Relaxed structures: P63/mcm Zr5Si3(10-10) on Fm-3m CoSi2(111)

3 cells of Zr5Si3(10-10) on 11 of CoSi2(111), with [1-213] along [2-31]; the film is strained by +2.9% and −1.9% in the plane and −0.3% along its normal. The learned potential PET-MAD placed the film on the substrate, for up to three pairs of terminations. DFT then relaxed up to 6 Å on each side of the interface, with the rest of the substrate held and the rest of the film rigid, and the same atoms of each slab alone.

The interface (44 Co, 124 Si and 60 Zr atoms), relaxed in r2SCAN+rVV10:
228
Lattice="-1.8766 9.7513 0 -13.1365 -3.2504 0 0 0 38.4" pbc="T T F"
Si -13.142 -1.083 7.154
Si -9.389 -1.083 7.154
Si -5.635 -1.082 7.154
Si -11.265 2.168 7.154
Si -7.512 2.168 7.154
Si -3.759 2.168 7.154
Si -13.142 5.418 7.154
Si -9.389 5.418 7.154
Si -5.635 5.418 7.154
Si -1.882 5.418 7.154
Si -3.759 8.669 7.154
Co -11.264 -0.002 7.772
Co -7.511 -0.002 7.772
Co -3.757 -0.002 7.772
Co -0.004 -0.002 7.772
Co -13.141 3.249 7.772
Co -9.387 3.248 7.772
Co -5.634 3.248 7.772
Co -1.881 3.248 7.772
Co -11.264 6.499 7.772
Co -7.511 6.499 7.772
Co -3.757 6.499 7.772
Si -11.264 -2.167 8.549
Si -13.14 1.083 8.549
Si -9.387 1.083 8.549
Si -5.634 1.083 8.549
Si -1.881 1.083 8.549
Si -11.264 4.333 8.549
Si -7.51 4.334 8.549
Si -3.757 4.333 8.549
Si -9.387 7.584 8.549
Si -5.634 7.584 8.549
Si -1.881 7.584 8.549
Si -11.263 0.002 10.072
Si -7.509 0.001 10.072
Si -3.756 0.002 10.072
Si -0.003 0.001 10.072
Si -13.139 3.252 10.072
Si -9.386 3.252 10.072
Si -5.633 3.252 10.072
Si -1.88 3.252 10.072
Si -11.263 6.502 10.072
Si -7.509 6.502 10.072
Si -3.756 6.502 10.072
Co -11.266 -2.167 10.845
Co -13.143 1.084 10.845
Co -9.39 1.084 10.845
Co -5.636 1.084 10.845
Co -1.883 1.084 10.845
Co -11.266 4.334 10.845
Co -7.513 4.334 10.845
Co -3.76 4.334 10.845
Co -9.39 7.585 10.845
Co -5.636 7.585 10.845
Co -1.883 7.585 10.845
Si -13.14 -1.083 11.612
Si -9.387 -1.083 11.612
Si -5.633 -1.083 11.612
Si -11.263 2.168 11.612
Si -7.51 2.168 11.612
Si -3.757 2.168 11.612
Si -13.14 5.418 11.612
Si -9.387 5.418 11.612
Si -5.633 5.418 11.612
Si -1.88 5.418 11.612
Si -3.757 8.669 11.612
Si -11.251 -2.155 13.146
Si -13.123 1.09 13.141
Si -9.37 1.078 13.146
Si -5.6 1.056 13.147
Si -1.863 1.076 13.142
Si -3.744 4.333 13.142
Si -11.257 4.353 13.143
Si -9.363 7.58 13.148
Si -1.866 7.596 13.143
Si -7.487 4.312 13.153
Si -5.626 7.562 13.155
Co -13.129 -1.082 13.902
Co -9.368 -1.089 13.905
Co -7.472 2.125 13.902
Co -11.238 2.196 13.896
Co -3.729 2.165 13.892
Co -13.132 5.449 13.91
Co -9.369 5.416 13.908
Co -5.611 5.396 13.941
Co -1.872 5.429 13.89
Co -3.748 8.657 13.893
Co -5.614 -1.101 13.952
Si -11.25 0.021 14.624
Si -13.133 3.274 14.629
Si -7.492 -0.029 14.719
Si -3.721 -0.004 14.685
Si -0.012 0.013 14.689
Si -9.326 3.24 14.654
Si -5.602 3.22 14.685
Si -1.863 3.277 14.652
Si -11.244 6.505 14.679
Si -7.479 6.477 14.69
Si -3.743 6.511 14.681
Si -3.688 2.148 16.146
Si -11.217 2.199 16.14
Si -13.158 -1.058 16.165
Si -9.388 -1.065 16.161
Si -5.6 -1.123 16.219
Si -7.439 2.086 16.162
Si -9.334 5.4 16.155
Si -5.599 5.365 16.212
Si -13.189 5.465 16.171
Si -1.864 5.478 16.153
Si -3.729 8.659 16.158
Co -11.272 0.062 16.92
Co -13.148 3.33 16.944
Co -3.657 0.029 17.003
Co -0.051 -0.009 17.046
Co -5.573 3.114 16.999
Co -9.212 3.239 16.963
Co -1.873 3.318 16.958
Co -7.49 6.428 17.045
Co -11.285 6.504 16.999
Co -3.711 6.545 17.028
Co -7.555 -0.075 17.117
Si -11.175 4.297 17.39
Si -11.288 -2.045 17.498
Si -13.113 1.186 17.529
Si -5.597 0.888 17.643
Si -9.497 1.131 17.645
Si -3.729 4.374 17.552
Si -9.375 7.478 17.564
Si -5.634 7.541 17.607
Si -1.794 1.259 17.72
Si -7.292 4.279 17.769
Si -1.876 7.569 17.894
Zr -7.484 1.8 19.282
Zr -3.996 2.337 19.284
Zr -9.414 4.85 19.321
Zr -4.209 8.978 19.349
Zr -12.547 3.653 19.52
Zr -9.831 -0.83 19.588
Zr -14.224 6.601 19.578
Zr -1.764 4.643 19.656
Zr -4.295 5.847 19.8
Zr -12.323 0.257 19.889
Zr -6.883 6.824 19.915
Zr -7.331 -1.624 20.099
Si -5.095 -0.045 20.251
Si -1.397 1.752 20.3
Si -10.19 2.09 20.286
Si -6.404 4.071 20.351
Si -2.056 7.426 20.431
Si -11.526 6.211 20.473
Si -8.155 0.31 21.799
Si -13.109 2.284 21.84
Si -3.674 3.763 21.766
Si -8.686 5.943 21.843
Si -4.976 7.779 21.822
Si -11.709 -1.682 21.852
Zr -5.857 1.965 22.128
Zr -3.334 0.886 22.166
Zr -8.359 3.125 22.153
Zr -10.874 4.131 22.213
Zr -2.728 9.51 22.226
Zr -13.365 5.189 22.272
Zr -9.037 -2.173 22.845
Zr -5.796 -1.398 22.806
Zr -10.81 0.755 22.783
Zr -0.927 3.146 22.759
Zr -5.93 5.374 22.8
Zr -2.675 6.131 22.806
Zr -11.962 -2.156 24.499
Si -4.961 0.573 24.499
Zr -7.876 0.676 24.499
Si -1.744 1.196 24.499
Si -9.965 2.74 24.499
Zr -12.881 2.843 24.499
Zr -3.83 3.261 24.499
Si -6.748 3.363 24.499
Zr -8.835 5.428 24.499
Si -11.752 5.53 24.499
Si -1.833 8.157 24.499
Zr -4.749 8.261 24.499
Zr -5.778 -1.405 26.239
Zr -10.782 0.762 26.239
Zr -0.925 3.174 26.239
Zr -5.93 5.34 26.239
Zr -2.65 6.179 26.239
Zr -10.934 7.508 26.239
Zr -0.849 -0.198 26.811
Zr -3.351 0.885 26.808
Zr -5.854 1.969 26.811
Zr -8.355 3.052 26.808
Zr -10.858 4.136 26.811
Zr -13.36 5.219 26.808
Si -11.786 -1.691 27.169
Si -8.052 0.206 27.167
Si -13.057 2.373 27.167
Si -3.654 3.726 27.169
Si -8.658 5.893 27.169
Si -4.925 7.791 27.167
Si -5.21 -0.048 28.733
Si -1.492 1.815 28.734
Si -10.214 2.118 28.733
Si -6.497 3.982 28.734
Si -11.501 6.149 28.734
Si -2.082 7.536 28.733
Zr -7.417 -1.825 29.035
Zr -9.919 -0.742 29.029
Zr -12.421 0.342 29.035
Zr -1.787 4.675 29.029
Zr -4.289 5.759 29.035
Zr -6.791 6.842 29.029
Zr -12.339 -3.031 29.661
Zr -7.501 1.547 29.661
Zr -4.207 2.387 29.661
Zr -12.505 3.714 29.661
Zr -9.211 4.554 29.661
Zr -4.373 9.131 29.661
Si -11.521 -1.068 31.297
Zr -5.477 -0.68 31.314
Si -8.319 -0.412 31.294
Zr -10.481 1.487 31.314
Si -13.324 1.754 31.294
Zr -1.228 2.449 31.314
Si -3.389 4.349 31.297
Zr -6.233 4.615 31.314
Si -8.393 6.516 31.297
Zr -11.237 6.782 31.314
Zr -2.349 6.905 31.314
Si -5.191 7.172 31.294

The strained slab of P63/mcm Zr5Si3(10-10) alone (36 Si and 60 Zr atoms), relaxed in r2SCAN+rVV10:
96
Lattice="-1.8766 9.7513 0 -13.1365 -3.2504 0 0 0 25.6" pbc="T T F"
Zr -12.287 -2.943 6.935
Zr -7.542 1.428 6.935
Zr -4.155 2.474 6.935
Zr -12.546 3.595 6.935
Zr -9.159 4.641 6.935
Zr -4.414 9.013 6.935
Zr -9.914 -0.758 7.342
Zr -12.417 0.326 7.335
Zr -1.782 4.659 7.342
Zr -4.284 5.743 7.335
Zr -6.787 6.827 7.342
Zr -9.289 7.91 7.335
Si -5.208 -0.035 7.473
Si -1.484 1.77 7.473
Si -10.212 2.132 7.472
Si -6.489 3.937 7.472
Si -11.493 6.104 7.472
Si -2.08 7.55 7.473
Si -11.757 -1.658 9.269
Si -8.072 0.143 9.269
Si -13.077 2.31 9.269
Si -3.625 3.759 9.269
Si -8.629 5.926 9.269
Si -4.945 7.728 9.269
Zr -3.346 0.868 9.554
Zr -5.849 1.951 9.566
Zr -8.351 3.035 9.553
Zr -10.853 4.118 9.566
Zr -13.355 5.202 9.553
Zr -2.721 9.536 9.566
Zr -5.765 -1.394 10.127
Zr -10.77 0.773 10.127
Zr -0.928 3.13 10.127
Zr -5.933 5.297 10.127
Zr -2.637 6.19 10.127
Zr -10.937 7.464 10.127
Zr -11.957 -2.173 11.886
Si -4.956 0.556 11.886
Zr -7.871 0.659 11.886
Si -1.739 1.179 11.886
Si -9.96 2.723 11.886
Zr -12.876 2.826 11.886
Zr -3.825 3.245 11.886
Si -6.743 3.346 11.886
Zr -8.83 5.412 11.886
Si -11.747 5.513 11.886
Si -1.828 8.14 11.886
Zr -4.744 8.244 11.886
Zr -5.773 -1.422 13.626
Zr -10.777 0.745 13.626
Zr -0.92 3.157 13.626
Zr -5.925 5.324 13.626
Zr -2.645 6.162 13.626
Zr -10.929 7.491 13.626
Zr -3.346 0.868 14.194
Zr -5.849 1.952 14.197
Zr -8.35 3.035 14.194
Zr -10.853 4.119 14.197
Zr -13.355 5.202 14.194
Zr -2.721 9.537 14.197
Si -11.781 -1.708 14.556
Si -8.047 0.189 14.554
Si -13.052 2.356 14.554
Si -3.649 3.709 14.556
Si -8.653 5.876 14.556
Si -4.92 7.774 14.554
Si -5.205 -0.065 16.12
Si -1.487 1.798 16.121
Si -10.209 2.102 16.12
Si -6.492 3.965 16.121
Si -11.496 6.132 16.121
Si -2.077 7.519 16.12
Zr -9.914 -0.759 16.416
Zr -12.416 0.325 16.422
Zr -1.782 4.658 16.416
Zr -4.284 5.742 16.422
Zr -6.786 6.825 16.416
Zr -9.289 7.909 16.422
Zr -12.334 -3.048 17.048
Zr -7.496 1.53 17.047
Zr -4.202 2.37 17.048
Zr -12.5 3.697 17.047
Zr -9.206 4.537 17.048
Zr -4.368 9.114 17.047
Si -11.516 -1.085 18.684
Zr -5.472 -0.697 18.701
Si -8.314 -0.429 18.681
Zr -10.476 1.47 18.701
Si -13.319 1.738 18.681
Zr -1.223 2.432 18.701
Si -3.384 4.332 18.684
Zr -6.228 4.599 18.701
Si -8.389 6.499 18.684
Zr -11.232 6.766 18.701
Zr -2.344 6.888 18.701
Si -5.186 7.155 18.681

The interface (44 Co, 124 Si and 60 Zr atoms), relaxed in r2SCAN+rVV10:
228
Lattice="-1.8766 9.7513 0 -13.1365 -3.2504 0 0 0 38.4" pbc="T T F"
Si -13.142 -1.083 7.079
Si -9.389 -1.083 7.079
Si -5.635 -1.082 7.079
Si -11.265 2.168 7.079
Si -7.512 2.168 7.079
Si -3.759 2.168 7.079
Si -13.142 5.418 7.079
Si -9.389 5.418 7.079
Si -5.635 5.418 7.079
Si -1.882 5.418 7.079
Si -3.759 8.669 7.079
Co -11.264 -0.002 7.696
Co -7.511 -0.002 7.696
Co -3.757 -0.002 7.696
Co -0.004 -0.002 7.696
Co -13.141 3.249 7.696
Co -9.387 3.248 7.696
Co -5.634 3.248 7.696
Co -1.881 3.248 7.696
Co -11.264 6.499 7.696
Co -7.511 6.499 7.696
Co -3.757 6.499 7.696
Si -11.264 -2.167 8.473
Si -13.14 1.083 8.473
Si -9.387 1.083 8.473
Si -5.634 1.083 8.473
Si -1.881 1.083 8.473
Si -11.264 4.333 8.473
Si -7.51 4.334 8.473
Si -3.757 4.333 8.473
Si -9.387 7.584 8.473
Si -5.634 7.584 8.473
Si -1.881 7.584 8.473
Si -11.263 0.002 9.997
Si -7.509 0.001 9.997
Si -3.756 0.002 9.997
Si -0.003 0.001 9.997
Si -13.139 3.252 9.997
Si -9.386 3.252 9.997
Si -5.633 3.252 9.997
Si -1.88 3.252 9.997
Si -11.263 6.502 9.997
Si -7.509 6.502 9.997
Si -3.756 6.502 9.997
Co -11.266 -2.167 10.769
Co -13.143 1.084 10.769
Co -9.39 1.084 10.769
Co -5.636 1.084 10.769
Co -1.883 1.084 10.769
Co -11.266 4.334 10.769
Co -7.513 4.334 10.769
Co -3.76 4.334 10.769
Co -9.39 7.585 10.769
Co -5.636 7.585 10.769
Co -1.883 7.585 10.769
Si -13.14 -1.083 11.536
Si -9.387 -1.083 11.536
Si -5.633 -1.083 11.536
Si -11.263 2.168 11.536
Si -7.51 2.168 11.536
Si -3.757 2.168 11.536
Si -13.14 5.418 11.536
Si -9.387 5.418 11.536
Si -5.633 5.418 11.536
Si -1.88 5.418 11.536
Si -3.757 8.669 11.536
Si -11.246 -2.153 13.063
Si -13.124 1.082 13.069
Si -9.386 1.087 13.065
Si -5.647 1.087 13.059
Si -1.896 1.069 13.064
Si -11.273 4.328 13.055
Si -7.497 4.293 13.062
Si -3.724 4.307 13.062
Si -9.387 7.591 13.067
Si -5.637 7.578 13.063
Si -1.898 7.601 13.058
Co -13.143 -1.097 13.82
Co -13.145 5.429 13.816
Co -9.389 5.39 13.805
Co -5.595 5.381 13.81
Co -1.859 5.439 13.82
Co -9.374 -1.059 13.868
Co -5.631 -1.053 13.869
Co -7.52 2.14 13.917
Co -3.768 2.141 13.871
Co -11.243 2.178 13.864
Co -3.781 8.659 13.873
Si -7.495 6.486 14.451
Si -11.281 0.002 14.601
Si -0.017 -0.005 14.573
Si -5.636 3.223 14.619
Si -13.129 3.282 14.58
Si -9.372 3.254 14.637
Si -1.871 3.257 14.554
Si -11.256 6.507 14.557
Si -3.744 6.495 14.609
Si -7.509 -0.006 14.675
Si -3.748 -0.002 14.656
Si -5.596 5.342 16.041
Si -9.368 5.397 16.033
Si -13.17 -1.104 16.071
Si -5.619 -1.051 16.126
Si -9.416 -1.049 16.125
Si -3.75 2.106 16.132
Si -11.271 2.21 16.1
Si -13.169 5.461 16.054
Si -1.849 5.478 16.055
Si -3.766 8.668 16.134
Si -7.534 2.147 16.194
Co -7.43 6.465 16.683
Co -1.85 3.303 16.839
Co -11.278 6.549 16.861
Co -1.913 9.706 16.919
Co -11.358 0.026 16.958
Co -5.685 3.229 17.017
Co -13.086 3.357 16.974
Co -3.717 6.459 16.998
Co -9.381 3.296 17.116
Co -7.544 -0.057 17.217
Co -3.738 -0.009 17.153
Si -3.761 4.257 17.325
Si -9.251 7.455 17.34
Si -5.646 7.496 17.343
Si -13.182 1.211 17.398
Si -11.257 4.421 17.415
Si -11.301 -2.204 17.471
Si -9.497 1.085 17.465
Si -5.658 1.079 17.61
Si -7.508 4.463 17.602
Si -1.874 7.561 17.572
Si -1.842 1.208 17.651
Si -13.151 -2.828 19.224
Si -13.721 2.906 19.218
Si -4.999 2.681 19.27
Si -9.821 4.689 19.25
Zr -5.307 5.457 19.298
Si -8.429 0.599 19.404
Si -5.493 8.451 19.395
Zr -11.033 2.245 19.503
Zr -7.748 6.605 19.547
Zr -13.482 -0.104 19.609
Zr -12.659 5.445 19.586
Zr -10.869 -0.89 19.682
Zr -2.727 4.419 19.679
Zr -10.318 7.616 19.655
Zr -7.676 3.199 20.042
Zr -5.869 0.198 20.21
Zr -2.826 7.731 20.169
Zr -2.681 1.024 20.258
Si -11.827 0.473 21.826
Zr -13.875 2.48 21.85
Si -6.891 5.131 21.826
Si -11.94 7.206 21.83
Zr -12.926 -2.368 21.854
Zr -8.908 0.259 21.933
Si -1.88 2.994 21.923
Zr -4.806 3.12 21.864
Zr -9.828 5.195 21.852
Si -3.726 5.79 21.855
Zr -5.797 7.786 21.911
Si -8.672 7.939 21.88
Zr -5.981 0.179 23.598
Zr -2.732 0.984 23.587
Zr -10.992 2.354 23.603
Zr -7.708 3.154 23.58
Zr -12.742 5.313 23.591
Zr -2.882 7.765 23.589
Zr -10.926 -1.042 24.158
Zr -13.428 0.043 24.157
Zr -2.794 4.376 24.158
Zr -5.296 5.461 24.157
Zr -7.798 6.543 24.158
Zr -10.3 7.628 24.157
Si -13.133 -2.814 24.531
Si -8.722 0.733 24.531
Si -5 2.604 24.531
Si -13.726 2.9 24.531
Si -10.005 4.771 24.531
Si -5.594 8.318 24.531
Si -6.564 -1.188 26.066
Si -11.568 0.979 26.066
Si -2.152 2.357 26.066
Si -7.156 4.524 26.066
Si -3.436 6.396 26.066
Si -12.161 6.691 26.066
Zr -4.358 0.584 26.44
Zr -6.861 1.667 26.44
Zr -9.363 2.751 26.44
Zr -11.865 3.834 26.44
Zr -14.367 4.918 26.44
Zr -3.733 9.252 26.44
Zr -12.564 -1.454 27.006
Zr -9.29 -0.627 27.005
Zr -4.432 3.963 27.006
Zr -1.158 4.791 27.005
Zr -9.436 6.13 27.006
Zr -6.163 6.958 27.005
Zr -6.381 -0.71 28.708
Zr -11.385 1.457 28.708
Zr -2.337 1.881 28.709
Zr -7.341 4.047 28.709
Zr -12.345 6.214 28.709
Zr -3.253 6.875 28.708
Si -3.473 -0.85 28.761
Si -8.477 1.317 28.761
Si -5.241 2.017 28.759
Si -13.482 3.484 28.761
Si -10.246 4.184 28.759
Si -2.114 9.601 28.759
Zr -12.564 -1.462 30.53
Zr -9.288 -0.621 30.531
Zr -4.432 3.955 30.53
Zr -1.156 4.796 30.531
Zr -9.437 6.122 30.53
Zr -6.16 6.963 30.531
Zr -4.36 0.585 31
Zr -6.856 1.665 31.023
Zr -9.364 2.752 31
Zr -11.86 3.832 31.023
Zr -14.369 4.919 31
Zr -3.728 9.249 31.023
Si -6.566 -1.177 31.358
Si -11.57 0.99 31.358
Si -2.152 2.345 31.36
Si -7.156 4.512 31.36
Si -3.438 6.407 31.358
Si -12.16 6.679 31.36

The strained slab of P63/mcm Zr5Si3(10-10) alone (36 Si and 60 Zr atoms), relaxed in r2SCAN+rVV10:
96
Lattice="-1.8766 9.7513 0 -13.1365 -3.2504 0 0 0 25.6" pbc="T T F"
Si -13.176 -2.826 6.731
Si -8.776 0.682 6.731
Si -5.043 2.592 6.731
Si -13.78 2.849 6.731
Si -10.048 4.759 6.731
Si -5.648 8.266 6.731
Zr -10.976 -1.072 7.094
Zr -13.477 0.012 7.062
Zr -2.844 4.346 7.094
Zr -5.345 5.429 7.062
Zr -7.848 6.512 7.094
Zr -10.35 7.596 7.062
Zr -6.047 0.147 7.573
Zr -2.768 0.959 7.574
Zr -11.051 2.314 7.573
Zr -7.773 3.126 7.574
Zr -12.777 5.293 7.574
Zr -2.919 7.731 7.573
Si -11.864 0.363 9.343
Si -1.955 2.911 9.343
Si -6.96 5.078 9.343
Si -3.732 5.78 9.343
Si -11.964 7.245 9.343
Si -8.736 7.947 9.343
Zr -12.977 -2.331 9.387
Zr -8.974 0.188 9.386
Zr -13.978 2.355 9.386
Zr -4.845 3.086 9.387
Zr -9.85 5.253 9.387
Zr -5.846 7.772 9.386
Zr -6.039 0.155 11.087
Zr -2.777 0.952 11.087
Zr -11.043 2.322 11.087
Zr -7.781 3.119 11.087
Zr -12.785 5.286 11.087
Zr -2.911 7.739 11.087
Zr -10.976 -1.073 11.659
Zr -13.478 0.012 11.658
Zr -2.843 4.344 11.659
Zr -5.346 5.429 11.658
Zr -7.848 6.511 11.659
Zr -10.35 7.596 11.658
Si -13.182 -2.845 12.032
Si -8.771 0.702 12.032
Si -5.05 2.572 12.032
Si -13.776 2.869 12.032
Si -10.054 4.739 12.032
Si -5.644 8.286 12.032
Si -6.613 -1.219 13.567
Si -11.618 0.948 13.567
Si -2.201 2.325 13.567
Si -7.206 4.492 13.567
Si -3.486 6.365 13.567
Si -12.21 6.659 13.567
Zr -4.408 0.552 13.941
Zr -6.91 1.636 13.942
Zr -9.412 2.719 13.941
Zr -11.915 3.803 13.942
Zr -14.417 4.886 13.941
Zr -3.782 9.22 13.942
Zr -12.613 -1.486 14.507
Zr -9.34 -0.658 14.507
Zr -4.481 3.932 14.507
Zr -1.208 4.759 14.507
Zr -9.485 6.098 14.507
Zr -6.212 6.926 14.507
Zr -6.43 -0.742 16.21
Zr -11.435 1.426 16.21
Zr -2.386 1.849 16.21
Zr -7.39 4.016 16.21
Zr -12.395 6.183 16.21
Zr -3.303 6.843 16.21
Si -8.527 1.285 16.262
Si -5.291 1.985 16.261
Si -13.531 3.452 16.262
Si -10.295 4.152 16.261
Si -5.399 8.87 16.262
Si -2.163 9.569 16.261
Zr -12.614 -1.494 18.032
Zr -9.337 -0.653 18.032
Zr -4.482 3.924 18.032
Zr -1.205 4.764 18.032
Zr -9.486 6.091 18.032
Zr -6.21 6.931 18.032
Zr -4.41 0.554 18.502
Zr -6.905 1.633 18.524
Zr -9.414 2.72 18.502
Zr -11.91 3.8 18.524
Zr -14.418 4.887 18.502
Zr -3.778 9.217 18.524
Si -6.615 -1.209 18.859
Si -11.62 0.958 18.859
Si -2.201 2.314 18.861
Si -7.206 4.481 18.861
Si -3.488 6.376 18.859
Si -12.21 6.648 18.861

The interface (44 Co, 124 Si and 60 Zr atoms), relaxed in r2SCAN+rVV10:
228
Lattice="-1.8766 9.7513 0 -13.1365 -3.2504 0 0 0 38.4" pbc="T T F"
Si -13.142 -1.083 7.201
Si -9.389 -1.083 7.201
Si -5.635 -1.082 7.201
Si -11.265 2.168 7.201
Si -7.512 2.168 7.201
Si -3.759 2.168 7.201
Si -13.142 5.418 7.201
Si -9.389 5.418 7.201
Si -5.635 5.418 7.201
Si -1.882 5.418 7.201
Si -3.759 8.669 7.201
Co -11.264 -0.002 7.818
Co -7.511 -0.002 7.818
Co -3.757 -0.002 7.818
Co -0.004 -0.002 7.818
Co -13.141 3.249 7.818
Co -9.387 3.248 7.818
Co -5.634 3.248 7.818
Co -1.881 3.248 7.818
Co -11.264 6.499 7.818
Co -7.511 6.499 7.818
Co -3.757 6.499 7.818
Si -11.264 -2.167 8.595
Si -13.14 1.083 8.595
Si -9.387 1.083 8.595
Si -5.634 1.083 8.595
Si -1.881 1.083 8.595
Si -11.264 4.333 8.595
Si -7.51 4.334 8.595
Si -3.757 4.333 8.595
Si -9.387 7.584 8.595
Si -5.634 7.584 8.595
Si -1.881 7.584 8.595
Si -11.263 0.002 10.119
Si -7.509 0.001 10.119
Si -3.756 0.002 10.119
Si -0.003 0.001 10.119
Si -13.139 3.252 10.119
Si -9.386 3.252 10.119
Si -5.633 3.252 10.119
Si -1.88 3.252 10.119
Si -11.263 6.502 10.119
Si -7.509 6.502 10.119
Si -3.756 6.502 10.119
Co -11.266 -2.167 10.892
Co -13.143 1.084 10.892
Co -9.39 1.084 10.892
Co -5.636 1.084 10.892
Co -1.883 1.084 10.892
Co -11.266 4.334 10.892
Co -7.513 4.334 10.892
Co -3.76 4.334 10.892
Co -9.39 7.585 10.892
Co -5.636 7.585 10.892
Co -1.883 7.585 10.892
Si -13.14 -1.083 11.659
Si -9.387 -1.083 11.659
Si -5.633 -1.083 11.659
Si -11.263 2.168 11.659
Si -7.51 2.168 11.659
Si -3.757 2.168 11.659
Si -13.14 5.418 11.659
Si -9.387 5.418 11.659
Si -5.633 5.418 11.659
Si -1.88 5.418 11.659
Si -3.757 8.669 11.659
Si -11.262 -2.167 13.192
Si -13.121 1.079 13.187
Si -9.364 1.081 13.196
Si -5.6 1.094 13.192
Si -1.855 1.101 13.189
Si -11.261 4.331 13.184
Si -7.508 4.32 13.183
Si -3.728 4.31 13.187
Si -9.366 7.591 13.191
Si -5.616 7.583 13.186
Si -1.872 7.58 13.19
Co -9.377 -1.097 13.947
Co -11.253 2.174 13.947
Co -9.387 5.411 13.933
Co -5.612 5.383 13.92
Co -13.121 -1.069 13.995
Co -5.6 -1.062 13.964
Co -7.475 2.173 13.963
Co -3.716 2.162 14.014
Co -13.128 5.418 13.953
Co -1.857 5.398 13.97
Co -3.754 8.697 13.958
Si -7.494 6.503 14.621
Si -3.747 6.519 14.641
Si -11.227 0.03 14.737
Si -7.5 0.009 14.702
Si -9.36 3.24 14.713
Si -13.124 3.261 14.739
Si -14.999 6.49 14.724
Si -11.256 6.49 14.726
Si -3.733 0.009 14.793
Si -5.599 3.229 14.752
Si -1.856 3.256 14.775
Si -5.61 5.415 16.145
Si -13.112 -1.12 16.235
Si -9.364 -1.091 16.191
Si -5.624 -1.015 16.227
Si -7.474 2.116 16.245
Si -11.223 2.234 16.209
Si -13.125 5.385 16.201
Si -9.436 5.361 16.183
Si -1.9 5.504 16.213
Si -3.717 8.698 16.239
Si -3.678 2.148 16.266
Co -7.525 6.46 16.885
Co -3.82 6.55 16.927
Co -7.547 -0.016 17.031
Co -9.358 3.237 17.05
Co -14.952 6.48 17.045
Co -11.143 0.117 17.107
Co -5.517 3.17 17.137
Co -13.145 3.295 17.083
Co -11.277 6.415 17.1
Co -3.762 0.063 17.217
Co -1.845 3.212 17.268
Si -13.154 1.086 17.37
Si -7.403 4.314 17.416
Si -11.224 -2.065 17.543
Si -9.357 7.516 17.48
Si -3.749 4.441 17.623
Si -5.739 7.625 17.576
Si -1.776 0.903 17.844
Si -5.755 0.938 18.041
Si -11.21 4.273 17.974
Si -2.027 7.498 17.973
Si -9.248 1.234 18.191
Zr -13.292 5.72 19.232
Zr -3.656 2.183 19.305
Si -7.486 6.746 19.254
Si -10.609 -0.551 19.365
Zr -12.015 1.929 19.432
Si -0.787 2.472 19.384
Si -5.854 3.98 19.381
Si -10.557 6.388 19.386
Si -2.123 4.577 19.463
Zr -4.327 6.459 19.502
Zr -7.628 -0.636 19.564
Zr -8.794 3.988 19.562
Zr -4.658 -0.908 20.932
Zr -1.401 0.024 20.898
Zr -1.549 6.693 21.061
Zr -9.622 1.277 21.228
Zr -6.419 2.056 21.177
Zr -11.357 4.347 21.226
Zr -9.639 -2.077 21.631
Zr -12.154 -0.967 21.552
Zr -6.483 5.486 21.628
Zr -8.983 6.573 21.643
Zr -4.001 4.368 21.712
Zr -1.481 3.371 21.777
Si -3.653 1.506 21.977
Si -13.751 5.933 21.984
Si -4.275 7.309 22.03
Si -12.392 1.868 22.134
Si -7.374 -0.363 22.157
Si -8.652 3.716 22.184
Si -7.129 7.54 23.549
Si -10.287 -0.074 23.605
Si -0.828 1.297 23.552
Si -5.88 3.498 23.601
Si -2.138 5.389 23.599
Si -10.834 5.683 23.625
Zr -3.04 -0.455 23.922
Zr -2.424 8.227 23.936
Zr -5.518 0.641 23.963
Zr -8.043 1.686 24.016
Zr -10.551 2.809 24.018
Zr -13.063 3.906 23.971
Zr -11.253 -2.499 24.533
Zr -7.975 -1.658 24.532
Zr -12.98 0.509 24.532
Zr -3.121 2.919 24.533
Zr -8.126 5.086 24.533
Zr -4.848 5.926 24.532
Si -7.158 0.32 26.271
Zr -10.073 0.423 26.271
Zr -1.023 0.841 26.272
Si -3.941 0.943 26.271
Si -12.162 2.487 26.271
Zr -6.027 3.008 26.272
Si -8.945 3.11 26.271
Zr -11.032 5.175 26.272
Si -13.949 5.277 26.271
Zr -1.941 5.84 26.271
Si -4.03 7.904 26.271
Zr -6.946 8.007 26.271
Zr -11.255 -2.501 28.01
Zr -7.977 -1.657 28.008
Zr -12.982 0.51 28.008
Zr -3.123 2.916 28.01
Zr -8.127 5.083 28.01
Zr -4.849 5.927 28.008
Zr -3.045 -0.452 28.593
Zr -5.548 0.631 28.59
Zr -8.049 1.715 28.593
Zr -10.553 2.798 28.59
Zr -13.054 3.882 28.593
Zr -2.421 8.215 28.59
Si -10.268 -0.082 28.911
Si -0.829 1.343 28.915
Si -5.833 3.51 28.915
Si -2.136 5.336 28.911
Si -10.837 5.677 28.915
Si -7.141 7.503 28.911
Si -7.402 -0.297 30.572
Si -3.69 1.554 30.578
Si -12.406 1.87 30.572
Si -8.695 3.721 30.578
Si -13.699 5.888 30.578
Si -4.274 7.287 30.572
Zr -9.615 -2.075 30.827
Zr -12.115 -0.997 30.822
Zr -1.483 3.342 30.827
Zr -3.983 4.42 30.822
Zr -6.488 5.509 30.827
Zr -8.987 6.587 30.822
Zr -4.704 -0.913 31.257
Zr -1.392 0.001 31.258
Zr -9.709 1.254 31.257
Zr -6.396 2.168 31.258
Zr -11.4 4.335 31.258
Zr -1.577 6.671 31.257
